Relaxed point defects in Zn3MoN4 (Pmn21)

Each is one defect in a periodic cell, named by the atoms that it adds and removes. Nearby atoms may have rearranged, and its site needn't be the most stable one. Unless it was free, the lattice is the bulk crystal's, which may come from another functional.

Zn in place of one N atom (Mo8N31Zn25, charge +1), loosely relaxed in r2SCAN:
64
Lattice="6.499 5.6222 -5.2965 6.499 -5.6222 -5.2965 -6.499 5.6222 -5.2965" pbc="T T T"
Mo 6.5 4.676 -13.262
N 4.968 3.803 -12.636
N 8.032 3.803 -12.637
N 3.246 6.581 -12.448
Zn 1.87 3.621 -10.794
Mo 3.256 0.937 -10.612
Mo 9.745 0.94 -10.612
Zn 4.887 3.759 -10.617
Zn 8.113 3.76 -10.618
Mo 3.242 6.566 -10.61
Zn 1.646 9.411 -10.615
Zn 6.5 0.951 -10.473
N 1.719 1.821 -9.986
N 4.776 1.844 -9.995
N 8.224 1.844 -9.995
N 3.232 4.803 -9.978
N 1.715 7.473 -9.98
N 6.5 4.667 -9.821
N 0.001 10.288 -9.823
Zn 0.015 4.713 -9.713
N 6.499 -0.96 -9.644
Zn 3.225 -0.926 -7.97
Zn 9.778 -0.923 -7.971
Zn -1.61 1.864 -7.962
Zn 1.613 1.864 -7.961
Zn 4.854 1.889 -7.983
Zn 8.146 1.891 -7.983
Zn 3.254 4.675 -7.952
Mo 6.5 4.665 -7.964
Zn -1.618 7.505 -7.952
Zn 1.622 7.505 -7.952
Mo 6.503 -0.954 -7.793
N 4.902 -1.884 -7.419
N 8.104 -1.886 -7.424
N 6.5 0.885 -7.392
N 0.001 0.81 -7.347
N -1.596 3.747 -7.312
N 1.6 3.747 -7.313
N 4.969 3.792 -7.336
N 8.033 3.794 -7.336
N 0.002 6.512 -7.312
N 3.256 0.957 -7.151
Mo 0.003 4.674 -7.25
N -3.24 6.573 -7.162
N 3.245 6.575 -7.163
Zn 4.642 -1.993 -5.49
Zn 6.498 1.315 -5.49
Zn 6.501 -4.681 -5.312
Zn 0.001 0.929 -5.328
Mo 3.257 0.943 -5.312
Zn 4.855 3.79 -5.319
Zn -1.635 3.737 -5.181
Zn 1.637 3.738 -5.179
N 4.785 -3.799 -4.691
N 3.269 -0.821 -4.682
N -1.716 1.807 -4.704
N 1.717 1.806 -4.703
N 4.784 1.852 -4.684
N -3.242 4.813 -4.683
N 3.245 4.816 -4.684
Zn 3.25 -0.948 -2.656
Zn -1.611 1.817 -2.687
Zn 1.616 1.814 -2.687
N 0.002 0.792 -2.036

Zn in place of one N atom (Mo8N31Zn25, charge +5), loosely relaxed in r2SCAN:
64
Lattice="6.499 5.6222 -5.2965 6.499 -5.6222 -5.2965 -6.499 5.6222 -5.2965" pbc="T T T"
Zn 3.236 4.712 -13.212
Mo 6.439 4.661 -13.237
N 4.909 3.76 -12.655
N 7.982 3.818 -12.617
N 3.219 6.635 -12.539
Mo 3.214 6.65 -10.693
Mo 3.23 0.949 -10.617
Zn 6.485 0.941 -10.614
Mo 9.701 0.963 -10.627
Zn 4.84 3.731 -10.637
Zn 1.623 3.767 -10.636
Zn 8.087 3.76 -10.599
Zn 1.603 9.417 -10.621
N 1.648 1.867 -10.058
N 3.22 4.853 -10.111
N 4.775 1.821 -10.032
N 8.189 1.835 -10.014
N 1.688 7.494 -10.029
N 6.449 4.663 -9.791
N -0.003 10.314 -9.791
N -0.023 4.675 -9.729
Zn 1.493 1.511 -8.166
Zn 3.561 5.117 -8.237
Zn 4.954 1.802 -8.052
Zn -1.647 1.893 -8.001
Zn 8.081 1.897 -7.994
Mo 6.455 4.659 -7.96
Zn 1.582 7.56 -8.02
Zn 3.198 -0.971 -7.95
Mo 6.443 -0.913 -7.922
Mo 0.056 4.644 -7.932
Zn -1.631 7.474 -7.928
N 7.995 -1.833 -7.38
N 0.018 6.368 -7.364
N 4.913 -1.768 -7.297
N -0.083 0.812 -7.313
N 6.494 0.83 -7.301
N -1.47 3.832 -7.348
N 4.834 3.761 -7.321
N 7.985 3.806 -7.344
N -3.242 6.532 -7.167
N 3.21 6.691 -7.194
N 3.192 1.145 -7.127
Zn 2.95 3.178 -6.9
Zn 6.435 -4.696 -5.346
Zn 4.852 -1.879 -5.29
Zn -0.059 0.939 -5.291
Zn 6.484 0.969 -5.292
Zn -1.673 3.79 -5.303
Mo 3.224 0.91 -5.21
Zn 4.917 3.747 -5.197
N 3.219 4.77 -4.76
N 4.729 -3.789 -4.717
N 3.241 -0.846 -4.675
N 4.753 1.801 -4.654
N -1.758 1.874 -4.724
Zn 1.581 3.708 -4.731
N -3.282 4.844 -4.659
N 1.674 1.769 -4.616
N -0.072 4.702 -4.499
Zn -1.601 1.985 -2.702
Zn 3.225 -0.968 -2.643
Zn 1.582 1.812 -2.554
N -0.086 0.788 -2.063

Zn in place of one N atom (Mo8N31Zn25, charge -1), loosely relaxed in r2SCAN:
64
Lattice="6.499 5.6222 -5.2965 6.499 -5.6222 -5.2965 -6.499 5.6222 -5.2965" pbc="T T T"
Mo 6.496 4.091 -13.424
N 4.842 3.732 -12.615
N 8.148 3.737 -12.614
N 3.333 6.621 -12.477
Zn 6.494 0.943 -10.586
Mo 3.255 0.958 -10.609
Mo 9.734 0.958 -10.607
Zn 4.876 3.749 -10.622
Zn 8.115 3.747 -10.619
Zn 1.637 3.799 -10.615
Mo 3.294 6.575 -10.597
Zn 1.666 9.343 -10.634
Zn -0.004 0.881 -10.516
N 4.783 1.823 -9.979
N 8.206 1.822 -9.977
N 1.712 1.866 -10.034
N 3.271 4.811 -9.978
N 1.719 7.403 -10.032
N -0.006 10.196 -9.966
N -0.005 4.682 -9.811
N 6.495 4.555 -9.723
Zn 1.68 2.059 -8.058
Zn 3.233 -0.895 -7.972
Mo 6.494 -0.931 -7.958
Zn 9.759 -0.897 -7.973
Zn 4.85 1.852 -7.952
Zn 8.141 1.854 -7.952
Zn -1.68 2.045 -8.047
Zn 3.276 4.707 -7.966
Zn -1.654 7.435 -8.015
Zn 1.643 7.433 -8.014
Mo 6.494 4.618 -7.883
Mo -0.005 4.71 -7.95
N 6.495 0.831 -7.355
N 4.962 -1.791 -7.328
N 8.029 -1.789 -7.332
N 4.92 3.755 -7.341
N 8.07 3.756 -7.342
N -1.551 3.873 -7.311
N 1.545 3.881 -7.314
N -0.006 6.445 -7.32
Zn 0.009 0.647 -7.159
N 3.155 1.001 -7.182
N -3.244 6.574 -7.164
N 3.235 6.577 -7.162
Zn 4.852 -1.829 -5.313
Zn 6.495 0.942 -5.33
Mo 3.195 0.951 -5.3
Zn 4.823 3.719 -5.337
Zn -1.637 3.756 -5.299
Zn 1.627 3.756 -5.301
Zn -0.007 0.952 -4.889
N 4.78 -3.761 -4.729
N 3.22 -0.812 -4.68
N 4.771 1.78 -4.735
N -3.258 4.824 -4.696
N 3.247 4.824 -4.697
N -1.773 1.888 -4.569
N 1.764 1.888 -4.569
N -0.005 4.663 -4.516
Zn 3.218 -0.918 -2.667
Zn -1.62 1.894 -2.545
Zn 1.611 1.893 -2.546
N -0.004 0.8 -2.015

Zn in place of one N atom (Mo8N31Zn25, charge -3), loosely relaxed in r2SCAN:
64
Lattice="6.499 5.6222 -5.2965 6.499 -5.6222 -5.2965 -6.499 5.6222 -5.2965" pbc="T T T"
Mo 6.491 4.563 -13.273
Zn 3.252 4.691 -13.159
N 4.936 3.729 -12.643
N 8.049 3.72 -12.644
N 3.273 6.616 -12.479
Mo 3.271 0.899 -10.606
Zn 6.519 0.942 -10.593
Zn 4.916 3.707 -10.631
Zn 8.154 3.729 -10.634
Zn 0.015 6.597 -10.573
Mo 3.317 6.607 -10.629
Zn 1.657 9.345 -10.593
Mo 9.793 0.976 -10.529
Zn 1.652 3.757 -10.374
N 3.355 4.852 -10.059
N 1.719 1.753 -10.045
N 4.773 1.837 -9.954
N 1.762 7.436 -9.964
N 8.223 1.845 -9.948
N -0.015 4.707 -9.945
N 6.53 4.626 -9.832
N 0.006 10.244 -9.841
N 6.451 -0.889 -9.682
Zn 3.262 -1.022 -7.951
Zn 1.551 1.587 -8.046
Zn -3.224 4.693 -7.964
Mo 6.588 4.673 -7.969
Mo -0.204 4.788 -8.046
Zn 3.515 4.777 -8.033
Zn -1.624 7.442 -7.985
Zn 4.822 1.85 -7.937
Zn -1.534 1.909 -7.921
Zn 8.12 1.876 -7.944
Zn 1.656 7.368 -7.922
Mo 6.496 -0.92 -7.841
N 4.96 -1.855 -7.303
N -0.068 0.65 -7.295
N 6.501 0.865 -7.298
Zn 1.685 3.704 -7.299
N 5.129 3.75 -7.328
N -1.64 3.758 -7.283
N 8.094 3.787 -7.317
N -0.022 6.528 -7.278
N 8.054 -1.819 -7.248
N -3.239 6.575 -7.161
N 3.23 0.856 -7.146
N 3.35 6.598 -7.092
Zn 6.478 -4.722 -5.312
Zn 4.875 -1.869 -5.281
Zn 0.042 0.924 -5.294
Mo 3.249 0.929 -5.288
Zn -1.556 3.768 -5.315
Zn 4.815 3.758 -5.335
Zn 1.61 3.765 -5.029
N 3.24 -0.837 -4.679
N -1.645 1.852 -4.675
N 4.774 1.854 -4.705
N -3.231 4.77 -4.673
N 4.852 -3.774 -4.637
N 1.722 1.773 -4.603
N 3.298 4.85 -4.602
Zn -1.564 1.881 -2.652
Zn 1.639 1.9 -2.57
N 0.029 0.812 -2.026

Zn in place of one N atom (Mo8N31Zn25, charge +2, atomic moments summing to 0.8 μB), loosely relaxed in r2SCAN:
64
Lattice="6.499 5.6222 -5.2965 6.499 -5.6222 -5.2965 -6.499 5.6222 -5.2965" pbc="T T T"
Zn 3.298 4.709 -13.253
Mo 6.5 4.676 -13.248
N 4.967 3.792 -12.627
N 8.034 3.792 -12.628
N 3.253 6.581 -12.448
Zn 1.773 3.659 -10.807
Mo 3.231 0.956 -10.614
Mo 9.77 0.957 -10.614
Zn 4.865 3.78 -10.61
Zn 8.137 3.78 -10.61
Mo 3.221 6.546 -10.608
Zn 1.615 9.4 -10.611
Zn 6.501 1.12 -10.456
N 1.701 1.855 -9.997
N 4.746 1.863 -9.987
N 8.256 1.863 -9.987
N 3.187 4.784 -9.986
N 1.686 7.453 -9.995
N 6.501 4.658 -9.815
N 0.003 10.297 -9.803
Zn 0.001 4.747 -9.511
Mo 6.5 -0.953 -8.039
Zn 3.204 -0.913 -7.957
Zn -1.603 1.873 -7.968
Zn 1.607 1.873 -7.968
Zn 4.826 1.9 -7.98
Zn 8.176 1.9 -7.98
Zn -3.239 4.674 -7.951
Zn 3.243 4.674 -7.952
Mo 6.501 4.662 -7.959
Zn -1.609 7.502 -7.959
Zn 1.611 7.501 -7.96
N 4.963 -1.845 -7.473
N 8.038 -1.845 -7.474
N 6.501 0.817 -7.475
N 0.002 0.816 -7.341
N -1.584 3.754 -7.262
N 1.589 3.753 -7.261
N 4.965 3.789 -7.333
N 8.037 3.789 -7.334
N 0.002 6.481 -7.279
N 3.25 0.96 -7.15
N -3.236 6.579 -7.164
N 3.239 6.579 -7.163
Mo 0.003 4.663 -6.988
Zn 4.729 -1.964 -5.511
Zn 6.5 1.24 -5.543
Zn 6.502 -4.686 -5.306
Zn 0.002 0.921 -5.325
Mo 3.28 0.924 -5.31
Zn 4.889 3.779 -5.314
Zn -1.789 3.66 -5.159
Zn 1.793 3.661 -5.158
N 4.804 -3.769 -4.701
N 3.316 -0.839 -4.689
N -1.729 1.761 -4.681
N 1.733 1.761 -4.68
N 4.816 1.832 -4.698
N 0.002 4.65 -4.662
N -3.287 4.834 -4.669
N 3.291 4.835 -4.67
Zn -1.61 1.803 -2.671
Zn 1.613 1.802 -2.671
N 0.001 0.79 -2.03

Zn in place of one N atom (Mo8N31Zn25, charge +4, atomic moments summing to 0.7 μB), loosely relaxed in r2SCAN:
64
Lattice="6.499 5.6222 -5.2965 6.499 -5.6222 -5.2965 -6.499 5.6222 -5.2965" pbc="T T T"
Mo 6.439 4.648 -13.244
Zn 3.238 4.707 -13.214
N 4.916 3.749 -12.655
N 7.987 3.811 -12.622
N 3.217 6.634 -12.532
Mo 3.22 6.645 -10.687
Mo 3.237 0.944 -10.629
Zn 6.486 0.944 -10.607
Mo 9.711 0.97 -10.621
Zn 4.85 3.737 -10.639
Zn 1.632 3.758 -10.629
Zn 8.09 3.76 -10.601
Zn -0.009 6.582 -10.583
Zn 1.604 9.408 -10.618
N 1.657 1.849 -10.064
N 3.226 4.852 -10.112
N 4.77 1.829 -10.023
N 8.189 1.839 -10.009
N 1.692 7.486 -10.023
N 6.456 4.664 -9.785
N -0.009 10.305 -9.799
N -0.015 4.668 -9.728
Zn 1.484 1.499 -8.171
Zn 3.557 5.13 -8.237
Zn 4.939 1.819 -8.041
Zn -1.647 1.888 -7.993
Zn 8.078 1.895 -7.989
Mo 6.451 4.657 -7.951
Zn 1.59 7.548 -8.016
Zn 3.204 -0.966 -7.949
Mo 6.451 -0.911 -7.916
Mo 0.058 4.634 -7.926
Zn -1.627 7.459 -7.931
N 7.998 -1.834 -7.369
N 0.032 6.356 -7.353
N 4.916 -1.768 -7.295
N -0.089 0.795 -7.31
N 6.485 0.832 -7.3
N -1.474 3.825 -7.341
N 4.814 3.777 -7.327
N 7.985 3.805 -7.344
N -3.244 6.53 -7.177
N 3.222 6.703 -7.183
N 3.187 1.143 -7.132
Zn 2.861 3.213 -6.94
Zn 6.428 -4.692 -5.345
Zn 4.851 -1.874 -5.288
Zn -0.052 0.941 -5.29
Zn -1.672 3.79 -5.3
Mo 3.228 0.92 -5.226
Zn 4.906 3.742 -5.216
Zn 1.578 3.727 -4.77
N 4.738 -3.785 -4.704
N 3.236 -0.835 -4.681
N 4.759 1.802 -4.655
N -1.751 1.873 -4.717
N -3.283 4.842 -4.663
N 3.224 4.787 -4.749
N 1.679 1.785 -4.624
N -0.075 4.706 -4.488
Zn -1.601 1.982 -2.695
Zn 3.221 -0.973 -2.648
Zn 1.587 1.821 -2.563
N -0.075 0.788 -2.063

Zn in place of one N atom (Mo8N31Zn25, charge -2, atomic moments summing to 0.8 μB), loosely relaxed in r2SCAN:
64
Lattice="6.499 5.6222 -5.2965 6.499 -5.6222 -5.2965 -6.499 5.6222 -5.2965" pbc="T T T"
Mo 6.494 4.244 -13.448
Zn 3.302 4.71 -13.245
N 4.848 3.663 -12.615
N 8.142 3.666 -12.616
N 3.304 6.623 -12.463
Zn 6.494 0.945 -10.601
Mo 3.263 0.954 -10.612
Mo 9.725 0.954 -10.613
Zn 1.646 3.806 -10.626
Zn 4.894 3.76 -10.648
Zn 8.097 3.759 -10.649
Mo 3.281 6.573 -10.586
Zn 1.665 9.341 -10.605
Zn -0.004 0.923 -10.486
N 4.792 1.824 -9.983
N 8.197 1.824 -9.983
N 1.734 1.883 -10.046
N 3.275 4.805 -9.978
N 1.705 7.404 -10.017
N -0.004 10.238 -10.007
N -0.004 4.678 -9.829
N 6.496 4.548 -9.692
Zn -1.704 2.03 -8.058
Zn 1.697 2.029 -8.058
Mo 6.495 -0.934 -7.967
Zn 4.857 1.857 -7.96
Zn 8.135 1.859 -7.961
Mo -0.005 4.7 -7.968
Zn 3.274 4.688 -7.97
Zn -1.641 7.436 -7.996
Zn 1.631 7.438 -7.996
Zn 3.191 -0.912 -7.948
Mo 6.494 4.621 -7.86
N 6.496 0.826 -7.361
N 4.962 -1.791 -7.34
N 8.03 -1.79 -7.342
N 4.918 3.753 -7.324
N 8.07 3.754 -7.325
N -1.553 3.87 -7.323
N 1.544 3.87 -7.325
N -0.005 6.423 -7.328
Zn -0.005 0.725 -7.157
N 3.188 1 -7.166
N -3.249 6.546 -7.162
N 3.239 6.545 -7.163
Zn 4.846 -1.818 -5.327
Zn 6.496 0.943 -5.333
Mo 3.21 0.95 -5.289
Zn -1.638 3.748 -5.308
Zn 1.63 3.749 -5.31
Zn 4.827 3.719 -5.309
Zn -0.004 0.949 -4.895
N 4.756 -3.741 -4.748
N 3.217 -0.818 -4.68
N 4.786 1.782 -4.721
N -3.252 4.824 -4.682
N 3.244 4.824 -4.682
N -1.784 1.889 -4.565
N 1.776 1.889 -4.565
N -0.004 4.661 -4.525
Zn 3.216 -0.933 -2.671
Zn -1.63 1.888 -2.544
Zn 1.62 1.888 -2.545
N -0.004 0.812 -2.006

Mo in place of one N atom (Mo9N31Zn24, charge +1), loosely relaxed in r2SCAN:
64
Lattice="6.499 5.6222 -5.2965 6.499 -5.6222 -5.2965 -6.499 5.6222 -5.2965" pbc="T T T"
Mo 6.499 4.745 -13.271
N 4.97 3.877 -12.643
N 8.03 3.877 -12.644
N 3.126 6.554 -12.451
Zn 1.567 3.933 -10.801
Mo 3.162 1.036 -10.6
Mo 9.837 1.036 -10.601
Zn 4.86 3.812 -10.632
Zn 8.14 3.81 -10.633
Mo 3.187 6.567 -10.585
Zn 1.566 9.281 -10.602
Zn 6.5 1.202 -10.445
N 1.623 1.942 -9.968
N 4.701 1.904 -9.987
N 8.298 1.903 -9.987
N 3.241 4.825 -10.018
N 1.625 7.359 -9.928
N 6.5 4.689 -9.839
Zn 0 5.955 -9.802
N 0.001 10.29 -9.813
Mo 0 3.23 -8.914
Mo 6.499 -0.965 -8.206
Zn 3.231 -0.906 -8.024
Zn 9.769 -0.904 -8.023
Zn 3.302 4.749 -7.973
Mo 6.499 4.683 -7.98
Zn -1.81 1.787 -7.853
Zn 1.811 1.786 -7.854
Zn 4.902 1.913 -7.948
Zn 8.096 1.913 -7.948
Zn -1.656 7.572 -7.909
Zn 1.661 7.573 -7.91
N 6.5 0.745 -7.716
N 4.965 -1.788 -7.514
N 8.034 -1.787 -7.516
N -1.608 3.849 -7.477
N 1.61 3.849 -7.48
N 0.001 0.932 -7.391
N 4.982 3.805 -7.333
N 8.018 3.806 -7.334
N 0.002 6.63 -7.259
N 3.374 0.932 -7.154
N -3.289 6.646 -7.159
N 3.293 6.646 -7.16
Mo 0.002 4.804 -6.984
Zn 4.933 -1.692 -5.504
Zn 6.5 -4.742 -5.37
Mo 3.314 0.944 -5.288
Zn 0.002 0.974 -5.329
Zn -1.87 3.696 -5.313
Zn 1.873 3.694 -5.311
Zn 4.935 3.658 -5.305
N 0.002 4.606 -4.896
N 4.878 -3.681 -4.672
N 3.259 -0.798 -4.721
N -1.741 1.825 -4.73
N 1.743 1.824 -4.727
N -3.356 4.859 -4.739
N 3.36 4.858 -4.739
N 4.877 1.735 -4.632
Zn 3.2 -0.873 -2.676
Zn -1.596 1.886 -2.702
Zn 1.598 1.885 -2.7
N 0.001 0.822 -2.072

Mo in place of one N atom (Mo9N31Zn24, charge +3, atomic moments summing to 1.8 μB), loosely relaxed in r2SCAN:
64
Lattice="6.499 5.6222 -5.2965 6.499 -5.6222 -5.2965 -6.499 5.6222 -5.2965" pbc="T T T"
Mo 6.459 4.713 -13.23
N 4.935 3.794 -12.624
N 8.034 3.93 -12.558
N 3.212 6.55 -12.466
Zn 1.415 3.672 -10.773
Mo 9.757 0.979 -10.654
Mo 3.2 0.943 -10.637
Zn 6.492 1.196 -10.582
Zn 4.809 3.752 -10.612
Zn 8.194 3.823 -10.55
Mo 3.198 6.522 -10.624
Zn 1.556 9.364 -10.611
N 1.673 1.831 -10.047
N 4.737 1.838 -10.014
N 8.242 1.864 -10.021
N 3.11 4.748 -9.957
N 1.616 7.38 -9.955
N 6.477 4.636 -9.818
N -0.015 10.295 -9.778
Mo 1.292 5.438 -8.827
Mo 6.485 -0.981 -8.143
Zn 9.75 -0.945 -7.966
Zn -1.67 1.832 -8.026
Zn 1.581 1.844 -8.02
Zn 4.841 1.835 -8.012
Zn 8.131 1.871 -7.981
Mo 6.53 4.635 -7.965
Zn -1.644 7.506 -7.987
Zn 3.248 -0.875 -7.928
Zn 3.468 4.548 -7.857
Zn 1.652 7.773 -7.875
N 7.988 -1.855 -7.507
N 5.001 -1.832 -7.451
N 6.494 0.747 -7.505
N 1.505 3.78 -7.462
N -0.05 0.851 -7.352
N -0.033 6.408 -7.442
N -1.663 3.691 -7.277
N 5.059 3.686 -7.286
N 8.063 3.767 -7.339
N 3.231 0.992 -7.176
N 3.148 6.524 -7.242
N -3.259 6.571 -7.185
Mo -0.147 4.569 -6.863
Zn 6.363 0.898 -5.498
Zn 6.469 -4.714 -5.322
Zn 5.084 -1.767 -5.258
Zn -0.026 0.906 -5.326
Mo 3.256 0.93 -5.327
Zn 4.911 3.736 -5.271
Zn 1.847 3.643 -5.226
Zn -1.923 3.602 -5.148
N 4.78 -3.725 -4.767
N -0.013 4.636 -4.83
N 3.378 -0.828 -4.706
N -1.768 1.722 -4.667
N 1.693 1.768 -4.709
N 4.774 1.826 -4.721
N -3.346 4.82 -4.661
N 3.292 4.856 -4.714
Zn 3.245 -0.931 -2.689
Zn 1.585 1.796 -2.688
Zn -1.637 1.811 -2.637
N -0.026 0.764 -2.045

Mo in place of one N atom (Mo9N31Zn24, charge +5), loosely relaxed in r2SCAN:
64
Lattice="6.499 5.6222 -5.2965 6.499 -5.6222 -5.2965 -6.499 5.6222 -5.2965" pbc="T T T"
Zn 3.291 4.681 -13.248
Mo 6.474 4.704 -13.215
N 4.945 3.795 -12.593
N 8.038 3.89 -12.564
N 3.233 6.569 -12.443
Zn 1.543 3.558 -10.882
Mo 3.216 0.916 -10.649
Mo 9.779 0.991 -10.609
Zn 4.814 3.753 -10.59
Zn 8.151 3.834 -10.552
Mo 3.211 6.534 -10.628
Zn 1.553 9.365 -10.597
Zn 6.495 1.188 -10.404
N 1.684 1.798 -10.062
N 4.727 1.842 -10.012
N 8.249 1.881 -10.012
N 3.005 4.747 -9.937
N 1.55 7.285 -9.935
N 6.455 4.647 -9.8
N -0.013 10.277 -9.757
Mo 1.189 5.377 -8.973
Mo 6.474 -0.97 -8.138
Zn -1.622 1.838 -8.008
Zn 1.604 1.836 -8.035
Zn 4.795 1.873 -8.012
Zn 8.149 1.89 -7.985
Mo 6.522 4.633 -7.95
Zn -1.632 7.535 -7.995
Zn 3.226 -0.878 -7.939
Zn 3.446 4.655 -7.786
Zn 1.709 7.714 -7.82
N 1.476 3.853 -7.692
N 7.999 -1.853 -7.563
N 0.033 6.353 -7.632
N 6.496 0.762 -7.538
N 5 -1.818 -7.436
N -0.018 0.854 -7.346
N -1.626 3.714 -7.269
N 5.023 3.712 -7.29
N 8.059 3.757 -7.319
N 3.225 0.985 -7.176
N -3.21 6.56 -7.194
N 3.251 6.591 -7.174
Mo -0.12 4.572 -6.885
Zn 6.302 1.068 -5.594
Zn 4.882 -1.855 -5.373
Zn 6.47 -4.739 -5.301
Zn -0.03 0.899 -5.329
Mo 3.238 0.938 -5.331
Zn 4.903 3.767 -5.279
Zn -1.92 3.591 -5.156
Zn 1.832 3.647 -4.968
N -0.009 4.647 -4.856
N 4.808 -3.728 -4.715
N 3.342 -0.816 -4.698
N 1.672 1.754 -4.703
N 4.75 1.854 -4.72
N -3.34 4.797 -4.665
N 3.299 4.861 -4.69
N -1.777 1.716 -4.646
Zn 3.235 -0.938 -2.689
Zn 1.606 1.738 -2.681
Zn -1.572 1.822 -2.632
N -0.003 0.756 -2.022

Mo in place of one N atom (Mo9N31Zn24, charge +7), loosely relaxed in r2SCAN:
64
Lattice="6.499 5.6222 -5.2965 6.499 -5.6222 -5.2965 -6.499 5.6222 -5.2965" pbc="T T T"
Mo 6.499 4.705 -13.325
N 5 3.868 -12.676
N 8 3.869 -12.677
N 3.129 6.525 -12.38
Zn 4.846 3.753 -10.667
Zn 8.154 3.753 -10.667
Zn 1.674 3.861 -10.732
Zn 1.67 9.325 -10.661
Mo 3.219 0.967 -10.638
Zn 6.5 1.021 -10.586
Mo 9.777 0.964 -10.638
Mo 3.16 6.519 -10.534
N 1.476 1.853 -10.09
N 4.72 1.826 -10.031
N 8.28 1.826 -10.03
N 3.216 4.764 -9.96
N 6.5 4.564 -9.909
N 1.672 7.437 -9.92
N 0.001 10.164 -9.854
Mo 0 2.256 -9.089
Mo 6.499 4.558 -8.058
Zn 3.225 -0.901 -7.978
Mo 6.499 -0.906 -7.963
Zn 9.776 -0.901 -7.976
Zn 4.868 1.856 -8.013
Zn 8.133 1.856 -8.013
Zn 3.28 4.665 -7.951
Mo -0.001 4.832 -7.981
Zn -1.623 7.561 -7.915
Zn 1.626 7.562 -7.914
N 0.002 1.041 -7.577
N -1.428 3.785 -7.571
N 1.427 3.784 -7.577
N 4.953 -1.812 -7.391
N 8.046 -1.811 -7.392
N 4.96 3.753 -7.371
N 8.039 3.753 -7.372
N 6.5 0.827 -7.34
N 0.002 6.517 -7.302
N -3.233 6.573 -7.169
N 3.237 6.572 -7.169
N 3.374 0.902 -7.084
Zn -1.717 1.935 -6.987
Zn 1.722 1.937 -6.987
Zn 6.499 -5.114 -5.716
Zn 4.823 -1.765 -5.436
Zn 6.501 1.263 -5.448
Zn 4.83 3.702 -5.364
Mo 3.338 0.898 -5.238
Zn -1.64 3.85 -5.051
Zn 1.642 3.847 -5.038
Zn 0.001 0.912 -4.852
N 5.023 -3.771 -4.796
N -1.729 1.875 -4.802
N 1.73 1.875 -4.8
N 3.284 -0.858 -4.663
N -3.298 4.862 -4.724
N 3.3 4.861 -4.722
N 4.829 1.813 -4.625
N 0 4.765 -4.526
Zn 3.219 -0.957 -2.655
Zn -1.646 1.904 -2.675
Zn 1.647 1.903 -2.672
N 0 0.776 -2.308

Mo in place of one N atom (Mo9N31Zn24, charge -1), loosely relaxed in r2SCAN:
64
Lattice="6.499 5.6222 -5.2965 6.499 -5.6222 -5.2965 -6.499 5.6222 -5.2965" pbc="T T T"
Zn 3.266 4.714 -13.239
Mo 6.531 4.741 -13.249
N 8.048 3.844 -12.615
N 4.982 3.857 -12.648
N 3.27 6.601 -12.486
Zn 4.925 3.73 -10.652
Zn 1.653 3.756 -10.609
Zn 8.151 3.771 -10.601
Mo 3.269 6.583 -10.635
Zn 1.661 9.401 -10.591
Zn 0.054 0.961 -10.53
Mo 3.246 0.974 -10.535
Mo 9.74 0.994 -10.542
Zn 6.495 1.066 -10.51
N 3.32 4.812 -10.098
N 0.027 4.623 -10.015
N 1.719 7.47 -10.022
N 1.742 1.867 -9.893
N 4.781 1.864 -9.919
N 8.238 1.892 -9.904
N 6.507 4.637 -9.805
N 0.02 10.3 -9.802
Zn 3.377 4.388 -8.155
Mo -0.352 4.884 -8.148
Mo 6.516 -0.986 -8.033
Zn -1.581 1.908 -7.97
Zn 1.572 7.586 -8.027
Zn 3.251 -0.884 -7.936
Zn 4.872 1.819 -7.9
Zn 8.118 1.89 -7.896
Mo 6.52 4.674 -7.943
Zn -1.662 7.574 -7.93
Zn 1.595 2.325 -7.736
N 4.962 -1.87 -7.453
N 8.058 -1.856 -7.412
N 6.517 0.767 -7.386
N 0.047 0.869 -7.339
N -1.68 3.749 -7.318
N 5.067 3.725 -7.304
N 8.04 3.81 -7.31
N -0.023 6.61 -7.257
N 3.221 0.984 -7.103
N 3.092 6.526 -7.129
N -3.241 6.595 -7.097
Mo 1.417 4.935 -6.761
Zn 4.929 -1.91 -5.409
Zn -1.611 3.751 -5.352
Zn -0.019 0.897 -5.313
Mo 3.292 0.873 -5.264
Zn 6.512 0.911 -5.336
Zn 4.867 3.766 -5.293
Zn 1.742 3.362 -4.975
N 4.835 -3.803 -4.719
N 3.316 -0.888 -4.711
N -1.708 1.821 -4.685
N 4.8 1.838 -4.657
N -3.232 4.832 -4.657
N 3.223 4.816 -4.697
N 0.087 4.664 -4.613
N 1.716 1.533 -4.497
Zn 3.22 -0.936 -2.661
Zn -1.702 1.793 -2.649
Zn 1.582 1.796 -2.507
N -0.06 0.793 -1.973
